Relaxed point defects in W7MoSe16 (P-6m2)

Each is one defect in a periodic cell, named by the atoms that it adds and removes. Nearby atoms may have rearranged, and its site needn't be the most stable one. Unless it was free, the lattice is the bulk crystal's, which may come from another functional.

Mo in place of one Se atom (Mo4Se47W21, charge -2, atomic moments summing to 1.6 μB), loosely relaxed in r2SCAN+rVV10:
72
Lattice="9.9026 5.7173 0 0 11.4346 0 0 0 13.1424" pbc="T T T"
W 1.657 2.838 0.001
W 0.005 5.691 0.011
W 3.303 5.684 0.011
W 6.607 5.695 0.009
W 8.259 8.548 0.005
W 1.655 8.557 0.012
W 4.95 8.556 0.009
W 0.006 11.416 0.008
W 3.302 11.417 0.009
W 6.609 11.415 0.008
W 4.95 14.271 0.005
W 8.259 14.267 0.008
Se 0.012 3.78 1.679
Se 3.294 3.778 1.685
Se 1.655 6.646 1.679
Se 4.954 6.647 1.673
Se 8.256 6.646 1.675
Se 0.003 9.51 1.675
Se 3.303 9.512 1.675
Se 6.606 9.507 1.67
Se 1.654 12.375 1.681
Se 4.956 12.366 1.674
Se 8.256 12.365 1.676
Se 6.605 15.223 1.672
Se 0.009 5.66 4.849
Se 3.304 5.674 4.846
Se 1.647 8.627 4.836
Se 0.005 0.09 4.884
Se 6.597 5.679 4.916
Se 8.16 8.526 4.856
Se 4.924 8.573 4.866
Se 6.602 11.404 4.928
Se 3.291 11.542 4.872
Se 5.022 14.253 4.869
Se 8.278 14.276 4.86
Mo 1.64 3.556 5.176
W 1.658 1.056 6.507
W 1.657 6.72 6.49
W 4.923 6.674 6.545
W 0.003 9.537 6.521
Mo 3.288 9.556 6.52
W 3.58 3.795 6.647
W 8.202 6.692 6.565
W 6.554 9.46 6.57
Mo 9.613 9.467 6.635
W 4.969 12.41 6.576
W 8.289 12.387 6.551
Mo 6.65 15.177 6.571
Se 1.657 2.954 8.135
Se 0.021 0.035 8.172
Se 0.028 5.731 8.202
Se 6.573 5.688 8.207
Se 3.285 5.763 8.214
Se 1.651 8.595 8.173
Se 4.89 8.572 8.217
Se 6.624 11.404 8.202
Se 3.266 11.476 8.188
Se 8.319 14.279 8.224
Se 8.097 8.481 8.361
Se 5.09 14.212 8.363
Se 0.003 3.79 11.479
Se 3.303 3.788 11.474
Se 1.654 6.648 11.49
Se 4.951 6.647 11.487
Se 8.256 6.643 11.483
Se 0.005 9.508 11.484
Se 3.3 9.509 11.484
Se 6.602 9.507 11.487
Se 1.654 12.368 11.476
Se 4.954 12.362 11.483
Se 8.259 12.364 11.482
Se 6.608 15.224 11.486

Mo in place of one Se atom (Mo4Se47W21, charge +1, atomic moments summing to 0.9 μB), relaxed in r2SCAN+rVV10:
72
Lattice="9.9026 5.7173 0 0 11.4346 0 0 0 13.1424" pbc="T T T"
W 1.623 2.892 0.037
W 4.957 8.564 0.038
W 3.403 11.493 0.015
W 6.504 11.511 0.006
W 4.969 14.215 -0.001
W 8.281 14.321 0.036
W 0.023 0.014 0.057
W 3.316 5.717 0.054
W 6.601 5.712 0.052
W 1.671 8.607 0.056
W 8.247 8.6 0.054
W 9.896 11.456 0.054
Se 1.712 0.991 1.701
Se 3.316 3.765 1.698
Se 1.659 6.688 1.715
Se 4.96 6.669 1.718
Se 8.255 6.681 1.715
Se 0.02 9.548 1.72
Se 3.358 9.585 1.708
Se 6.556 9.586 1.695
Se 9.886 9.557 1.72
Se 8.196 12.426 1.697
Se 6.596 15.195 1.707
Mo 4.949 12.444 1.873
Se 1.64 2.85 4.89
Se 3.295 5.705 4.897
Se 6.598 5.707 4.891
Se 1.646 8.563 4.893
Se 4.948 8.558 4.89
Se 8.242 8.563 4.893
Se 3.308 11.432 4.893
Se 6.585 11.43 4.901
Se 9.896 11.428 4.892
Se 4.945 14.263 4.892
Se 8.254 14.283 4.89
Se 9.898 17.142 4.898
W 3.289 3.791 6.551
W 1.638 6.663 6.555
W 4.951 6.66 6.554
W 8.24 6.662 6.555
Mo 3.3 9.515 6.552
W 6.59 9.508 6.554
Mo 9.894 9.52 6.556
W 1.649 12.385 6.553
W 4.939 12.379 6.575
W 8.252 12.386 6.554
Mo 6.601 15.232 6.551
W 9.898 15.229 6.555
Se 1.644 2.848 8.221
Se 4.944 2.854 8.219
Se 3.294 5.702 8.213
Se 6.598 5.705 8.219
Se 1.646 8.563 8.219
Se 4.947 8.56 8.222
Se 8.241 8.564 8.22
Se 3.288 11.422 8.221
Se 6.603 11.419 8.217
Se 9.895 11.428 8.221
Se 8.251 14.283 8.221
Se 9.899 17.143 8.214
Se 4.958 12.402 11.375
Se 1.654 0.989 11.527
Se 3.28 3.821 11.519
Se 1.66 6.691 11.545
Se 4.956 6.654 11.523
Se 8.257 6.681 11.545
Se 3.32 9.534 11.516
Se 6.595 9.53 11.523
Se 0.035 9.562 11.525
Se 9.874 9.564 11.526
Se 8.265 12.421 11.524
Se 6.631 15.259 11.507

Mo in place of one Se atom (Mo4Se47W21, charge -1, atomic moments summing to 0.8 μB), relaxed in r2SCAN+rVV10:
72
Lattice="9.9026 5.7173 0 0 11.4346 0 0 0 13.1424" pbc="T T T"
W 0.004 5.691 0.013
W 3.305 5.69 0.013
W 6.607 5.696 0.011
W 1.654 8.555 0.012
W 4.952 8.554 0.01
W 8.256 8.551 0.007
W 0.005 11.414 0.009
W 3.303 11.414 0.007
W 6.607 11.413 0.008
W 4.954 14.269 0.006
W 8.259 14.269 0.009
Se 0.01 3.78 1.675
Se 3.297 3.779 1.676
Se 1.653 6.646 1.676
Se 4.956 6.648 1.675
Se 8.255 6.648 1.675
Se 0.002 9.51 1.675
Se 3.303 9.511 1.674
Se 6.603 9.507 1.671
Se 1.654 12.371 1.672
Se 4.954 12.365 1.671
Se 8.253 12.365 1.675
Se 6.605 15.222 1.671
Se -0.001 5.668 4.839
Se 3.32 5.675 4.835
Se 1.649 8.611 4.84
Se 0.008 0.092 4.885
Se 6.608 5.683 4.903
Se 8.162 8.53 4.863
Se 4.931 8.574 4.872
Se 6.593 11.409 4.916
Se 3.291 11.541 4.875
Se 5.018 14.257 4.875
Se 8.275 14.274 4.872
Mo 1.626 3.574 5.179
W 1.66 1.068 6.515
W 1.663 6.689 6.481
W 4.945 6.66 6.543
W 0.009 9.54 6.52
Mo 3.285 9.552 6.519
W 3.563 3.798 6.646
W 8.202 6.689 6.567
W 6.557 9.485 6.572
Mo 9.626 9.464 6.635
W 4.97 12.405 6.576
W 8.269 12.369 6.551
Mo 6.643 15.201 6.57
Se 0.025 0.034 8.174
Se 1.658 2.948 8.158
Se 0.028 5.732 8.201
Se 6.582 5.693 8.218
Se 3.292 5.762 8.214
Se 1.65 8.577 8.165
Se 4.893 8.569 8.209
Se 6.616 11.41 8.215
Se 3.263 11.472 8.186
Se 8.316 14.276 8.21
Se 8.099 8.486 8.358
Se 5.083 14.22 8.357
Se 0 3.791 11.481
Se 3.305 3.791 11.48
Se 1.653 6.647 11.491
Se 4.953 6.647 11.488
Se 8.255 6.645 11.486
Se 0.005 9.508 11.486
Se 3.301 9.506 11.485
Se 6.601 9.507 11.487
Se 1.652 12.365 11.477
Se 4.955 12.362 11.483
Se 8.258 12.364 11.485
Se 6.608 15.225 11.488
W 1.654 2.835 13.14

One interstitial Mo atom (Mo8Se112W49, charge +4), relaxed in r2SCAN+rVV10:
169
Lattice="-6.6017 0 13.1424 -9.9026 -5.7173 -13.1424 -3.3009 -17.1518 0" pbc="T T T"
Se -13.201 -19.06 -11.501
Se -11.548 -16.187 -11.492
Se -11.548 -10.487 -11.489
Se -9.906 -7.641 -11.494
Se -14.875 -20.005 -8.217
Se -11.559 -20.006 -8.177
Se -13.221 -17.132 -8.218
Se -9.909 -17.143 -8.201
Se -11.566 -14.295 -8.219
Se -13.209 -11.43 -8.218
Se -9.911 -11.44 -8.223
Se -11.55 -8.575 -8.218
Se -8.266 -8.59 -8.218
Se -9.911 -5.716 -8.199
Se -6.611 -5.712 -8.175
Mo -13.227 -19.04 -6.552
W -14.864 -16.183 -6.561
W -13.213 -13.343 -6.56
Mo -9.908 -13.346 -6.559
W -11.55 -10.479 -6.56
W -8.265 -10.488 -6.56
Mo -13.199 -7.613 -6.558
Mo -6.609 -7.641 -6.553
W -14.86 -21.903 -6.548
W -9.909 -19.029 -6.51
W -11.568 -16.196 -6.55
W -8.248 -16.198 -6.55
W -9.901 -7.628 -6.549
W -8.279 -4.77 -6.507
Se -14.872 -19.999 -4.889
Se -11.572 -19.997 -4.874
Se -13.223 -17.137 -4.89
Se -9.908 -17.128 -4.874
Se -6.593 -17.141 -4.889
Se -14.864 -14.284 -4.898
Se -11.566 -14.288 -4.895
Se -8.253 -14.291 -4.895
Se -13.209 -11.431 -4.904
Se -9.909 -11.438 -4.897
Se -6.607 -11.439 -4.903
Se -11.555 -8.581 -4.895
Se -8.257 -8.591 -4.889
Se -4.958 -8.588 -4.89
Se -13.209 -5.709 -4.893
Se -9.924 -5.725 -4.873
Se -6.606 -5.73 -4.875
Se -4.941 -2.845 -4.876
Se -18.161 -21.928 -1.688
Se -13.181 -19.051 -1.698
Se -9.896 -19.064 -1.676
Se -16.497 -19.046 -1.689
Se -14.847 -16.186 -1.682
Se -11.547 -16.196 -1.674
Se -8.253 -16.205 -1.673
Se -4.958 -16.21 -1.682
Se -16.497 -13.336 -1.674
Se -13.194 -13.335 -1.673
Se -9.895 -13.343 -1.672
Se -6.597 -13.348 -1.672
Se -14.848 -10.483 -1.675
Se -11.539 -10.486 -1.674
Se -8.238 -10.491 -1.672
Se -4.94 -10.485 -1.673
Se -13.194 -7.643 -1.697
Se -9.881 -7.635 -1.68
Se -6.588 -7.631 -1.673
Se -3.292 -7.624 -1.673
Se -11.532 -4.777 -1.692
Se -8.235 -4.776 -1.681
Se -4.942 -4.771 -1.674
Se -3.301 -1.912 -1.673
W -14.818 -20.001 -0.056
W -13.194 -5.753 -0.052
W -18.168 -20.003 -0.046
W -13.202 -17.154 -0.019
W -9.903 -17.16 -0.013
W -6.605 -17.16 -0.011
W -16.495 -17.128 -0.021
W -18.146 -14.289 -0.011
W -14.845 -14.284 -0.012
W -11.547 -14.292 -0.011
W -8.248 -14.302 -0.011
W -4.941 -14.305 -0.017
W -16.498 -11.432 -0.012
W -13.195 -11.43 -0.012
W -9.891 -11.438 -0.01
W -6.587 -11.443 -0.011
W -3.284 -11.439 -0.017
W -14.85 -8.573 -0.019
W -11.542 -8.576 -0.018
W -8.235 -8.587 -0.01
W -4.937 -8.581 -0.01
W -9.874 -5.736 -0.021
W -6.587 -5.727 -0.01
W -3.293 -5.721 -0.011
W -8.249 -2.868 -0.02
W -4.949 -2.868 -0.011
W -1.652 -2.867 -0.011
W -0.02 -0.02 -0.021
Se -18.16 -21.941 1.607
Se -13.189 -19.057 1.64
Se -9.899 -19.066 1.648
Se -16.483 -19.043 1.607
Se -14.838 -16.184 1.647
Se -11.55 -16.2 1.647
Se -4.962 -16.208 1.65
Se -6.594 -13.351 1.648
Se -14.847 -10.479 1.648
Se -11.54 -10.483 1.648
Se -4.937 -10.487 1.649
Se -13.194 -7.635 1.641
Se -9.883 -7.64 1.648
Se -11.535 -4.771 1.61
Se -8.229 -4.771 1.647
Se -8.255 -16.207 1.651
Se -16.496 -13.335 1.653
Se -13.193 -13.333 1.651
Se -9.894 -13.344 1.652
Se -8.236 -10.493 1.652
Se -6.587 -7.632 1.654
Se -3.291 -7.623 1.654
Se -4.94 -4.771 1.654
Se -3.301 -1.914 1.653
Mo -16.519 -20.963 3.273
Se -13.199 -17.134 4.923
Se -9.899 -17.143 4.923
Se -6.601 -17.14 4.923
Se -14.857 -14.298 4.922
Se -11.557 -14.289 4.917
Se -8.259 -14.288 4.917
Se -13.21 -11.44 4.923
Se -9.909 -11.432 4.916
Se -6.615 -11.425 4.923
Se -11.554 -8.587 4.924
Se -8.268 -8.57 4.924
Se -4.964 -8.565 4.919
Se -9.904 -5.714 4.942
Se -6.609 -5.703 4.924
Se -8.239 -2.851 4.924
Se -4.947 -2.852 4.92
Se -14.863 -20.004 4.965
Mo -13.187 -19.04 6.588
W -11.554 -16.188 6.581
W -8.246 -16.186 6.582
W -13.207 -13.35 6.582
Mo -9.908 -13.336 6.582
W -6.615 -13.337 6.582
W -11.554 -10.484 6.582
W -8.27 -10.473 6.582
W -9.918 -7.625 6.593
Mo -6.616 -7.613 6.584
W -11.54 -4.769 6.632
W -4.959 -4.753 6.582
W -8.254 -4.749 6.593
W -6.594 -1.903 6.582
Se -9.901 -17.145 8.24
Se -11.557 -14.291 8.245
Se -8.258 -14.288 8.246
Se -9.909 -11.432 8.246
Se -6.613 -11.427 8.239
Se -8.262 -8.575 8.247
Se -6.602 -5.707 8.247
Se -4.95 -2.853 8.245
Se -9.891 -5.722 8.267
Se -8.242 -2.845 8.252
Se -9.905 -13.339 11.451
Se -8.243 -10.472 11.461
Se -8.247 -4.768 11.468
Se -6.607 -1.915 11.459

One interstitial W atom (Mo7Se112W50, charge +4), relaxed in r2SCAN+rVV10:
169
Lattice="-6.6017 0 13.1424 -9.9026 -5.7173 -13.1424 -3.3009 -17.1518 0" pbc="T T T"
Se -13.2 -19.06 -11.485
Se -11.551 -16.184 -11.479
Se -11.549 -10.489 -11.483
Se -9.907 -7.647 -11.483
Se -14.879 -20.008 -8.226
Se -11.555 -20.017 -8.191
Se -13.22 -17.13 -8.228
Se -9.911 -17.141 -8.212
Se -11.565 -14.295 -8.224
Se -13.209 -11.431 -8.224
Se -9.912 -11.442 -8.229
Se -11.551 -8.576 -8.222
Se -8.27 -8.595 -8.228
Se -9.916 -5.718 -8.208
Se -6.631 -5.712 -8.201
W -14.862 -21.905 -6.553
Mo -13.231 -19.038 -6.566
W -14.862 -16.183 -6.569
W -11.569 -16.196 -6.556
W -8.248 -16.199 -6.558
W -13.213 -13.343 -6.564
Mo -9.908 -13.344 -6.563
W -11.551 -10.481 -6.563
W -8.265 -10.489 -6.567
Mo -13.202 -7.617 -6.561
W -9.901 -7.629 -6.555
Mo -6.606 -7.646 -6.571
W -9.91 -19.024 -6.523
W -8.286 -4.776 -6.513
Se -14.87 -19.996 -4.897
Se -11.574 -19.996 -4.886
Se -13.225 -17.14 -4.897
Se -9.908 -17.132 -4.879
Se -6.592 -17.147 -4.9
Se -14.865 -14.285 -4.902
Se -11.566 -14.289 -4.898
Se -8.251 -14.293 -4.9
Se -13.21 -11.432 -4.906
Se -9.908 -11.438 -4.9
Se -6.605 -11.439 -4.909
Se -11.554 -8.582 -4.898
Se -8.251 -8.591 -4.899
Se -4.96 -8.588 -4.902
Se -13.211 -5.709 -4.897
Se -9.925 -5.727 -4.875
Se -6.603 -5.733 -4.892
Se -4.94 -2.848 -4.897
Se -18.162 -21.928 -1.67
Se -13.179 -19.051 -1.698
Se -9.894 -19.065 -1.674
Se -16.5 -19.045 -1.674
Se -14.853 -16.188 -1.675
Se -11.548 -16.196 -1.673
Se -8.25 -16.205 -1.671
Se -4.955 -16.212 -1.672
Se -16.499 -13.338 -1.67
Se -13.195 -13.336 -1.672
Se -9.893 -13.344 -1.672
Se -6.592 -13.35 -1.666
Se -14.85 -10.483 -1.672
Se -11.539 -10.487 -1.672
Se -8.237 -10.492 -1.669
Se -4.938 -10.488 -1.666
Se -13.194 -7.642 -1.693
Se -9.879 -7.634 -1.675
Se -6.589 -7.633 -1.668
Se -3.293 -7.626 -1.669
Se -11.53 -4.779 -1.683
Se -8.236 -4.781 -1.676
Se -4.942 -4.771 -1.671
Se -3.299 -1.911 -1.668
W -14.81 -19.997 -0.051
W -18.166 -20.005 -0.02
W -13.202 -17.154 -0.015
W -9.901 -17.159 -0.011
W -6.604 -17.16 -0.003
W -16.498 -17.125 -0.006
W -18.147 -14.29 -0.003
W -14.845 -14.285 -0.007
W -11.546 -14.292 -0.009
W -8.248 -14.302 -0.007
W -4.94 -14.308 -0.005
W -16.499 -11.435 -0.007
W -13.195 -11.433 -0.01
W -9.89 -11.441 -0.008
W -6.588 -11.444 -0.004
W -3.282 -11.438 -0.005
W -14.849 -8.574 -0.013
W -11.54 -8.577 -0.013
W -8.236 -8.589 -0.004
W -4.939 -8.581 -0.003
W -13.192 -5.76 -0.041
W -9.871 -5.739 -0.011
W -6.586 -5.727 -0.005
W -3.294 -5.722 -0.006
W -8.247 -2.868 -0.016
W -4.946 -2.868 -0.007
W -1.651 -2.868 -0.004
W -0.023 -0.021 -0.005
Se -18.151 -21.952 1.634
Se -13.183 -19.057 1.646
Se -16.464 -19.046 1.629
Se -11.55 -16.201 1.65
Se -13.192 -7.639 1.65
Se -11.539 -4.762 1.623
Se -9.899 -19.066 1.651
Se -14.834 -16.181 1.655
Se -8.257 -16.206 1.657
Se -4.966 -16.208 1.664
Se -6.595 -13.351 1.655
Se -16.495 -13.335 1.659
Se -13.192 -13.334 1.655
Se -9.895 -13.345 1.657
Se -14.847 -10.48 1.652
Se -11.541 -10.484 1.652
Se -8.239 -10.494 1.658
Se -4.939 -10.487 1.657
Se -9.884 -7.643 1.657
Se -6.588 -7.632 1.661
Se -3.293 -7.622 1.66
Se -8.227 -4.77 1.654
Se -4.94 -4.77 1.659
Se -3.302 -1.915 1.66
W -16.517 -20.96 3.273
Se -14.87 -19.993 4.936
Se -13.198 -17.129 4.91
Se -9.898 -17.145 4.914
Se -6.601 -17.143 4.918
Se -14.857 -14.299 4.917
Se -11.557 -14.288 4.909
Se -8.259 -14.291 4.91
Se -13.21 -11.442 4.914
Se -9.906 -11.435 4.908
Se -6.613 -11.427 4.914
Se -11.551 -8.592 4.908
Se -8.266 -8.572 4.914
Se -4.962 -8.564 4.912
Se -9.905 -5.715 4.924
Se -6.608 -5.705 4.915
Se -8.234 -2.852 4.909
Se -4.945 -2.854 4.912
Mo -13.184 -19.04 6.57
W -11.556 -16.187 6.572
W -8.249 -16.189 6.576
W -13.206 -13.349 6.576
Mo -9.908 -13.337 6.575
W -6.616 -13.34 6.574
W -11.551 -10.485 6.572
W -8.268 -10.475 6.574
W -9.918 -7.627 6.579
Mo -6.614 -7.614 6.576
W -11.542 -4.77 6.603
W -4.959 -4.754 6.577
W -8.255 -4.748 6.58
W -6.595 -1.906 6.572
Se -9.902 -17.147 8.233
Se -11.557 -14.293 8.24
Se -8.258 -14.289 8.24
Se -9.908 -11.432 8.239
Se -6.613 -11.427 8.233
Se -8.264 -8.574 8.238
Se -9.901 -5.717 8.25
Se -6.607 -5.707 8.239
Se -4.952 -2.855 8.241
Se -8.245 -2.845 8.24
Se -9.895 -13.345 11.467
Se -8.242 -10.474 11.47
Se -8.248 -4.768 11.472
Se -6.608 -1.911 11.468

One Se vacancy (Mo7Se111W49, charge -2), loosely relaxed in r2SCAN+rVV10:
167
Lattice="-6.6017 0 13.1424 -9.9026 -5.7173 -13.1424 -3.3009 -17.1518 0" pbc="T T T"
Se -13.196 -19.062 -11.477
Se -11.55 -16.204 -11.474
Se -11.547 -10.482 -11.477
Se -9.897 -7.621 -11.479
Se -13.197 -11.433 -8.251
Se -9.91 -11.424 -8.261
Se -11.541 -8.538 -8.261
Se -8.255 -8.541 -8.256
Se -14.771 -19.988 -8.218
Se -9.966 -17.304 -8.18
Se -13.186 -17.247 -8.211
Se -11.559 -14.333 -8.241
Se -9.813 -5.587 -8.186
W -14.854 -21.865 -6.561
W -14.845 -16.206 -6.572
W -11.593 -16.23 -6.562
W -8.269 -16.223 -6.589
W -13.196 -13.348 -6.589
Mo -9.912 -13.339 -6.596
W -11.545 -10.456 -6.599
W -8.26 -10.466 -6.602
Mo -13.206 -7.611 -6.594
W -9.893 -7.596 -6.59
Mo -6.598 -7.598 -6.592
W -9.956 -19.267 -6.523
W -8.116 -4.599 -6.533
Mo -13.212 -19.069 -6.446
Se -14.894 -20.005 -4.864
Se -9.916 -17.222 -4.943
Se -6.622 -17.162 -4.938
Se -13.226 -17.131 -4.869
Se -14.849 -14.293 -4.926
Se -11.553 -14.304 -4.926
Se -8.27 -14.312 -4.934
Se -13.196 -11.426 -4.939
Se -9.905 -11.42 -4.939
Se -6.614 -11.436 -4.947
Se -8.256 -8.556 -4.94
Se -11.543 -8.55 -4.931
Se -13.2 -5.71 -4.924
Se -9.851 -5.669 -4.944
Se -6.603 -5.711 -4.896
Se -4.949 -2.866 -4.886
Se -11.589 -19.987 -4.779
Se -18.151 -21.919 -1.671
Se -16.5 -19.058 -1.669
Se -13.201 -19.059 -1.663
Se -9.898 -19.06 -1.663
Se -14.853 -16.201 -1.664
Se -11.549 -16.202 -1.664
Se -8.249 -16.202 -1.667
Se -4.948 -16.201 -1.667
Se -16.501 -13.344 -1.665
Se -13.2 -13.344 -1.665
Se -9.899 -13.344 -1.667
Se -6.597 -13.343 -1.667
Se -14.85 -10.484 -1.666
Se -11.549 -10.483 -1.668
Se -8.248 -10.483 -1.668
Se -4.947 -10.484 -1.666
Se -13.199 -7.624 -1.668
Se -9.898 -7.623 -1.669
Se -6.597 -7.625 -1.666
Se -3.297 -7.625 -1.664
Se -11.548 -4.767 -1.668
Se -8.247 -4.767 -1.665
Se -4.946 -4.767 -1.662
Se -3.297 -1.907 -1.664
W -18.152 -20.013 -0.009
W -14.853 -20.014 -0.001
W -16.503 -17.156 0
W -13.201 -17.154 0.001
W -9.898 -17.154 0.001
W -6.597 -17.153 0.001
W -18.151 -14.297 0.001
W -14.851 -14.297 0.001
W -11.55 -14.296 -0.001
W -8.248 -14.296 -0.002
W -4.946 -14.296 -0.001
W -16.5 -11.438 0
W -13.2 -11.437 -0.002
W -9.899 -11.437 -0.003
W -6.599 -11.437 -0.002
W -3.297 -11.439 0
W -14.85 -8.577 -0.002
W -11.55 -8.577 -0.003
W -8.249 -8.578 -0.002
W -4.948 -8.579 0
W -16.5 -5.717 -0.003
W -13.2 -5.718 -0.003
W -9.9 -5.72 -0.001
W -6.597 -5.72 0
W -3.296 -5.72 0.002
W -8.249 -2.861 0
W -4.947 -2.862 0.002
W -1.646 -2.86 0.001
Se -18.15 -21.912 1.662
Se -16.506 -19.064 1.663
Se -13.202 -19.061 1.665
Se -9.899 -19.06 1.666
Se -14.853 -16.204 1.666
Se -11.55 -16.201 1.665
Se -8.247 -16.199 1.665
Se -4.945 -16.199 1.666
Se -16.501 -13.343 1.666
Se -13.2 -13.342 1.663
Se -9.898 -13.342 1.662
Se -6.596 -13.343 1.664
Se -14.849 -10.482 1.663
Se -11.548 -10.482 1.661
Se -8.248 -10.483 1.663
Se -4.947 -10.486 1.665
Se -13.199 -7.622 1.662
Se -9.899 -7.625 1.663
Se -6.598 -7.626 1.664
Se -3.297 -7.627 1.666
Se -11.55 -4.766 1.662
Se -8.249 -4.767 1.665
Se -4.947 -4.767 1.666
Se -3.296 -1.906 1.666
Se -14.928 -20.058 4.887
Se -13.234 -17.171 4.888
Se -9.906 -17.154 4.889
Se -6.575 -17.126 4.901
Se -14.882 -14.324 4.881
Se -11.57 -14.304 4.881
Se -8.236 -14.297 4.889
Se -13.215 -11.435 4.885
Se -9.906 -11.435 4.884
Se -6.593 -11.444 4.907
Se -11.555 -8.56 4.885
Se -8.247 -8.581 4.887
Se -4.935 -8.598 4.892
Se -9.904 -5.719 4.904
Se -6.596 -5.721 4.885
Se -13.204 -5.626 4.89
Se -8.267 -2.869 4.886
Se -4.953 -2.855 4.883
W -11.571 -16.208 6.543
W -13.224 -13.358 6.54
Mo -9.912 -13.347 6.543
W -11.555 -10.478 6.542
Mo -6.593 -7.627 6.55
W -4.953 -4.759 6.546
W -6.607 -1.914 6.545
Mo -13.223 -19.077 6.552
W -8.248 -16.198 6.551
W -6.597 -13.351 6.568
W -8.262 -10.481 6.551
W -9.895 -7.635 6.551
W -11.547 -4.765 6.584
W -8.239 -4.767 6.552
Se -9.913 -17.156 8.203
Se -11.573 -14.302 8.201
Se -8.265 -14.295 8.212
Se -9.913 -11.437 8.206
Se -6.613 -11.434 8.216
Se -11.556 -8.575 8.208
Se -8.248 -8.583 8.214
Se -9.884 -5.731 8.222
Se -6.592 -5.718 8.213
Se -8.255 -2.863 8.21
Se -4.954 -2.857 8.209
Se -9.901 -13.341 11.473
Se -8.249 -10.484 11.477
Se -8.248 -4.766 11.478
Se -6.598 -1.907 11.476
